Relaxed surfaces of TiNi6Ga (P4/mmm)

Miller indices refer to the conventional cell with roughly a = 3.6 Å, c = 7.0 Å. A slab's termination, or an adsorbate's site, needn't be the most stable one. Unless it was free, the lattice is the bulk crystal's, which may come from another functional.

A (001) slab (2 Ga, 12 Ni and 2 Ti atoms, net moment 1 μB), relaxed in r2SCAN with the first 8 atoms held:
16
Lattice="3.5679 0 0 0 3.5679 0 0 0 27.0372" pbc="T T F"
Ti 0 0 10.871
Ni 1.784 1.784 10.871
Ni 1.784 0 12.646
Ni 0 1.784 12.646
Ga 0 0 14.391
Ni 1.784 1.784 14.391
Ni 1.784 0 16.137
Ni 0 1.784 16.137
Ga 0 0 7.37
Ni 1.784 1.784 7.4
Ni 1.784 0 9.092
Ni 0 1.784 9.092
Ti 0 0 17.94
Ni 1.784 1.784 17.925
Ni 1.784 0 19.62
Ni 0 1.784 19.62

A (112) slab (5 Ga, 30 Ni and 5 Ti atoms, net moment 5.7 μB), relaxed in r2SCAN:
40
Lattice="5.0457 0 0 0 8.6625 0 0 0 22.9201" pbc="T T F"
Ga 2.523 1.38 7.249
Ni 0 1.372 7.433
Ni 1.271 3.522 7.373
Ni 3.775 3.522 7.373
Ti 0 5.694 7.366
Ni 2.523 5.715 7.383
Ni 1.268 7.906 7.45
Ni 3.777 7.906 7.45
Ti 2.523 4.255 9.348
Ni 1.269 2.055 9.413
Ni 3.777 2.055 9.413
Ni 0 4.244 9.382
Ni 1.248 6.422 9.405
Ni 3.798 6.422 9.405
Ga 0 8.579 9.441
Ni 2.523 8.586 9.444
Ni 1.26 4.956 11.444
Ni 3.786 4.956 11.444
Ni 1.26 0.613 11.476
Ni 3.786 0.613 11.476
Ti 0 2.785 11.46
Ni 2.523 2.785 11.46
Ni 0 7.116 11.46
Ga 2.523 7.116 11.46
Ni 0 1.325 13.538
Ni 1.269 3.514 13.507
Ni 3.777 3.514 13.507
Ni 2.523 5.646 13.476
Ga 0 5.653 13.479
Ni 1.248 7.81 13.515
Ni 3.798 7.81 13.515
Ti 2.523 1.314 13.573
Ni 1.271 2.047 15.547
Ni 3.775 2.047 15.547
Ni 0 4.197 15.488
Ni 1.268 6.325 15.47
Ni 3.777 6.325 15.47
Ni 2.523 8.517 15.537
Ti 0 8.537 15.554
Ga 2.523 4.19 15.671

A (113) slab (12 Ga, 72 Ni and 12 Ti atoms, net moment 12.2 μB), relaxed in r2SCAN:
96
Lattice="5.0457 0 0 0 20.675 0 0 0 25.0106" pbc="T T F"
Ga 0 2.515 7.422
Ni 2.523 2.481 7.51
Ni 1.262 4.572 7.82
Ni 3.784 4.572 7.82
Ni 1.271 14.899 7.853
Ni 3.775 14.899 7.853
Ti 2.523 6.675 8.248
Ti 0 16.941 8.241
Ni 2.523 16.988 8.23
Ni 0 6.659 8.276
Ni 1.26 19.086 8.703
Ni 3.786 19.086 8.703
Ni 1.256 8.788 8.755
Ni 3.79 8.788 8.755
Ga 2.523 0.509 8.941
Ni 0 0.558 8.968
Ga 0 10.904 8.954
Ni 2.523 10.865 9.136
Ni 1.265 2.65 9.535
Ni 3.781 2.65 9.535
Ni 1.255 12.963 9.465
Ni 3.791 12.963 9.465
Ti 0 4.819 9.913
Ni 2.523 4.811 9.936
Ni 0 15.106 9.919
Ti 2.523 15.133 9.89
Ni 1.276 6.934 10.384
Ni 3.77 6.934 10.384
Ni 1.249 17.263 10.361
Ni 3.797 17.263 10.361
Ni 0 9.043 10.835
Ga 2.523 9.037 10.83
Ga 0 19.403 10.77
Ni 2.523 19.375 10.789
Ni 1.268 0.815 11.172
Ni 3.778 0.815 11.172
Ni 1.253 11.145 11.213
Ni 3.793 11.145 11.213
Ti 0 13.264 11.612
Ni 2.523 13.274 11.633
Ni 0 2.955 11.658
Ti 2.523 2.95 11.689
Ni 1.264 5.084 12.1
Ni 3.781 5.084 12.1
Ni 1.26 15.41 12.06
Ni 3.786 15.41 12.06
Ga 0 7.191 12.514
Ni 2.523 7.195 12.528
Ni 0 17.531 12.483
Ga 2.523 17.535 12.497
Ni 1.259 19.642 12.911
Ni 3.787 19.642 12.911
Ni 1.263 9.316 12.951
Ni 3.783 9.316 12.951
Ti 0 1.101 13.322
Ni 2.523 1.096 13.352
Ni 0 11.452 13.378
Ti 2.523 11.462 13.398
Ni 1.255 3.236 13.839
Ni 3.791 3.236 13.839
Ni 1.27 13.581 13.798
Ni 3.776 13.581 13.798
Ga 2.523 5.323 14.24
Ni 0 5.351 14.222
Ga 0 15.689 14.18
Ni 2.523 15.683 14.176
Ni 1.274 7.463 14.649
Ni 3.772 7.463 14.649
Ni 1.247 17.792 14.626
Ni 3.799 17.792 14.626
Ti 0 9.593 15.12
Ni 2.523 9.62 15.091
Ni 0 19.915 15.074
Ti 2.523 19.907 15.097
Ni 1.258 1.401 15.476
Ni 3.788 1.401 15.476
Ni 1.268 11.763 15.546
Ni 3.778 11.763 15.546
Ni 0 13.861 15.874
Ni 2.523 3.493 16.042
Ga 0 3.542 16.07
Ga 2.523 13.822 16.056
Ni 1.263 5.64 16.308
Ni 3.782 5.64 16.308
Ni 1.267 15.938 16.256
Ni 3.779 15.938 16.256
Ni 2.523 18.067 16.735
Ni 0 7.738 16.78
Ti 2.523 7.785 16.77
Ti 0 18.051 16.763
Ni 1.252 9.827 17.158
Ni 3.793 9.827 17.158
Ni 1.261 20.154 17.191
Ni 3.785 20.154 17.191
Ni 0 1.57 17.501
Ga 2.523 1.536 17.589

A (111) slab (10 Ga, 60 Ni and 10 Ti atoms, net moment 9.6 μB), relaxed in r2SCAN:
80
Lattice="5.0457 0 0 0 14.9593 0 0 0 26.575" pbc="T T F"
Ti 0 14.892 7.499
Ni 2.523 14.865 7.515
Ni 1.258 12.833 8.001
Ni 3.788 12.833 8.001
Ni 1.265 5.309 8.079
Ni 3.781 5.309 8.079
Ga 0 3.242 8.429
Ga 2.523 10.76 8.421
Ni 2.523 3.268 8.599
Ni 0 10.794 8.625
Ni 1.244 1.263 9.107
Ni 3.801 1.263 9.107
Ni 1.276 8.763 9.173
Ni 3.769 8.763 9.173
Ni 2.523 6.678 9.649
Ti 0 6.65 9.718
Ni 0 14.105 9.734
Ti 2.523 14.089 9.718
Ni 1.252 4.519 10.313
Ni 3.794 4.519 10.313
Ni 1.268 11.989 10.349
Ni 3.778 11.989 10.349
Ga 2.523 2.439 10.929
Ni 0 2.454 10.912
Ga 0 9.93 10.938
Ni 2.523 9.947 10.922
Ni 1.259 0.379 11.521
Ni 3.787 0.379 11.521
Ni 1.264 7.865 11.498
Ni 3.782 7.865 11.498
Ni 0 5.78 12.074
Ti 2.523 5.786 12.059
Ti 0 13.25 12.13
Ni 2.523 13.251 12.12
Ni 1.264 3.687 12.674
Ni 3.782 3.687 12.674
Ni 1.262 11.159 12.712
Ni 3.783 11.159 12.712
Ga 0 1.612 13.288
Ni 2.523 1.612 13.288
Ni 0 9.092 13.288
Ga 2.523 9.092 13.288
Ni 1.262 7.025 13.863
Ni 3.783 7.025 13.863
Ni 1.264 14.497 13.901
Ni 3.782 14.497 13.901
Ti 0 4.935 14.445
Ni 2.523 4.933 14.455
Ni 0 12.404 14.501
Ti 2.523 12.398 14.516
Ni 1.259 2.846 15.054
Ni 3.787 2.846 15.054
Ni 1.264 10.319 15.077
Ni 3.782 10.319 15.077
Ga 2.523 0.786 15.646
Ga 0 8.255 15.637
Ni 0 0.771 15.663
Ni 2.523 8.237 15.653
Ni 1.268 6.195 16.226
Ni 3.778 6.195 16.226
Ni 1.252 13.665 16.263
Ni 3.794 13.665 16.263
Ni 0 4.079 16.841
Ti 2.523 4.095 16.857
Ti 0 11.534 16.857
Ni 2.523 11.506 16.926
Ni 1.276 9.421 17.402
Ni 3.769 9.421 17.402
Ni 1.244 1.962 17.468
Ni 3.801 1.962 17.468
Ni 0 7.39 17.95
Ni 2.523 14.917 17.977
Ga 0 14.942 18.146
Ga 2.523 7.424 18.154
Ni 1.265 12.875 18.496
Ni 3.781 12.875 18.496
Ni 1.258 5.351 18.574
Ni 3.788 5.351 18.574
Ti 0 3.293 19.076
Ni 2.523 3.319 19.06
